Relaxed structures from a DFT study of the aqueous cleavage of the Si-N bond of Si(NH2)(OH)2-NH2 (a cluster model of silicon nitride) by OH⁻; 3 further explicit waters

They can include metastable forms and fragments. Learned potentials proposed many of the starting structures.

The reactants' complex (13 H, 2 N, 6 O and 1 Si atoms, charge -1, singlet), relaxed in B3LYP-D4 in a continuum of water:
22
pbc="F F F"
N -1.2 -2.057 -0.294
Si -0.917 -0.421 0.231
O -2.351 0.111 0.915
O -0.407 0.479 -0.978
N 0.22 -0.416 1.553
O 1.884 -0.16 -2.073
O 0.528 2.365 2.146
O 1.344 -2.841 -1.346
O 0.001 3.024 -0.55
H -1.482 -2.722 0.428
H -1.831 -2.169 -1.09
H 1.009 0.115 -1.642
H 0.349 2.727 1.25
H -2.339 1.009 1.278
H 1.167 -0.721 1.325
H -0.071 -0.899 2.405
H 1.663 -1.957 -1.634
H 2.571 0.258 -1.534
H 0.444 1.385 2.009
H 0.45 -2.639 -0.966
H -0.19 2.047 -0.74
H -0.841 3.48 -0.693

The products' complex (13 H, 2 N, 6 O and 1 Si atoms, charge -1, singlet), relaxed in B3LYP-D4 in a continuum of water:
22
pbc="F F F"
N -1.989 -1.187 -0.668
Si -0.496 -1.534 0.161
O -0.554 -0.736 1.607
O -0.561 -3.158 0.571
N 0.258 1.867 1.456
O 0.886 1.097 -2.044
O 2.978 -0.495 0.551
O 0.765 -1.166 -0.736
O -1.827 1.551 -1.429
H -2.841 -1.346 -0.129
H -2.106 -1.639 -1.577
H -0.264 0.231 1.576
H 0.215 -3.508 1.033
H 1.021 2.112 2.091
H -0.488 2.548 1.616
H 1.571 1.62 -1.603
H 2.69 0.082 1.272
H 2.127 -0.759 0.083
H 0.849 0.224 -1.531
H 0.6 2.025 0.506
H -1.959 0.611 -1.137
H -0.875 1.563 -1.671

An intermediate (13 H, 2 N, 6 O and 1 Si atoms, charge -1, singlet), relaxed in B3LYP-D4 in a continuum of water:
22
pbc="F F F"
N 0.112 1.642 0.232
Si 1.012 0.468 -0.743
O 0.238 1.054 -2.249
O 2.529 0.915 -1.386
N 0.345 -1.158 -0.999
O 0.097 -0.956 2.67
O 1.837 -0.172 0.723
O -2.102 0.467 1.472
O -2.304 -1.602 -0.385
H 0.531 1.921 1.119
H -0.214 2.474 -0.258
H -0.72 0.926 -2.26
H 2.434 1.345 -2.247
H 0.258 -1.422 -1.98
H 0.824 -1.91 -0.503
H -0.727 -0.506 2.389
H 0.752 -0.685 1.974
H 2.431 0.475 1.126
H -2.327 -0.28 0.872
H -1.352 0.921 0.988
H -2.328 -2.477 0.032
H -1.328 -1.44 -0.588

An intermediate (13 H, 2 N, 6 O and 1 Si atoms, charge -1, singlet), relaxed in B3LYP-D4 in a continuum of water:
22
pbc="F F F"
N 0.751 1.987 -1.39
Si 0.103 0.032 -1.302
O -0.474 -1.596 -1.224
O 0.789 0.068 0.236
N 1.054 -0.23 -2.717
O -1.428 0.759 -1.42
O -0.468 1.559 2.208
O -1.377 -0.878 3.258
O -0.057 -2.106 1.418
H 0.345 2.532 -0.626
H 1.767 2.062 -1.296
H -0.402 -1.966 -0.308
H 0.582 -0.777 0.755
H 1.47 0.496 -3.293
H 1.039 -1.13 -3.185
H 0.493 2.462 -2.26
H 0.013 1.145 1.453
H -0.835 0.775 2.677
H -1 -1.101 4.121
H -2.126 0.089 -1.391
H 0.592 -2.761 1.711
H -0.83 -1.419 2.574

An intermediate (13 H, 2 N, 6 O and 1 Si atoms, charge -1, singlet), relaxed in B3LYP-D4 in a continuum of water:
22
pbc="F F F"
N -0.199 0.324 -1.569
Si 0.858 0.582 0.322
O 1.884 0.809 1.725
O 1.135 2.124 -0.344
N 1.846 -0.748 -0.275
O 0.382 -3.134 0.16
O -0.565 0.34 1.051
O -2.007 -1.742 0.634
O -2.51 1.942 0.381
H -0.604 -0.612 -1.64
H 0.352 0.483 -2.416
H 1.364 1.078 2.494
H 1.699 2.651 0.24
H -0.517 -2.764 0.311
H 2.746 -0.852 0.191
H 0.936 -2.317 0.028
H 1.984 -0.841 -1.279
H -2.135 2.834 0.346
H -1.437 -0.898 0.773
H -2.5 -1.584 -0.183
H -1.731 1.343 0.64
H -0.98 0.982 -1.591

An intermediate (13 H, 2 N, 6 O and 1 Si atoms, charge -1, singlet), relaxed in B3LYP-D4 in a continuum of water:
22
pbc="F F F"
N 0.325 -2.312 -0.61
Si -0.464 -0.486 -0.612
O -0.996 -0.767 0.937
O -1.426 -1.066 -1.871
N -1.504 1.269 -0.639
O 0.927 0.255 -0.888
O 1.351 2.014 1.166
O -1.064 1.489 2.196
O 3.242 -0.807 -0.364
H 1.055 -2.391 0.102
H 0.762 -2.541 -1.507
H -1.075 0.077 1.514
H -2.053 -0.447 -2.268
H -2.514 1.173 -0.778
H -1.157 1.908 -1.359
H -0.364 -3.045 -0.417
H 0.485 1.875 1.651
H 1.26 1.404 0.387
H -1.226 1.509 3.149
H -1.388 1.729 0.277
H 3.496 -0.434 0.492
H 2.329 -0.404 -0.56

An intermediate (13 H, 2 N, 6 O and 1 Si atoms, charge -1, singlet), relaxed in B3LYP-D4 in a continuum of water:
22
pbc="F F F"
N 0.286 -2.314 -0.672
Si -0.532 -0.467 -0.617
O -1.23 -0.727 0.807
O -1.351 -0.964 -2.024
N -1.52 1.395 -0.793
O 0.891 0.273 -0.794
O 1.232 2.119 1.091
O -0.933 1.076 2.592
O 3.145 -0.844 -0.205
H 0.936 -2.435 0.109
H 0.813 -2.499 -1.529
H -1.061 0.33 1.881
H -1.952 -0.318 -2.418
H -2.538 1.334 -0.705
H -1.318 1.899 -1.661
H -0.422 -3.047 -0.588
H 0.528 1.852 1.722
H 1.132 1.443 0.353
H -0.656 0.617 3.397
H -1.196 1.993 -0.03
H 3.503 -0.303 0.513
H 2.244 -0.414 -0.43
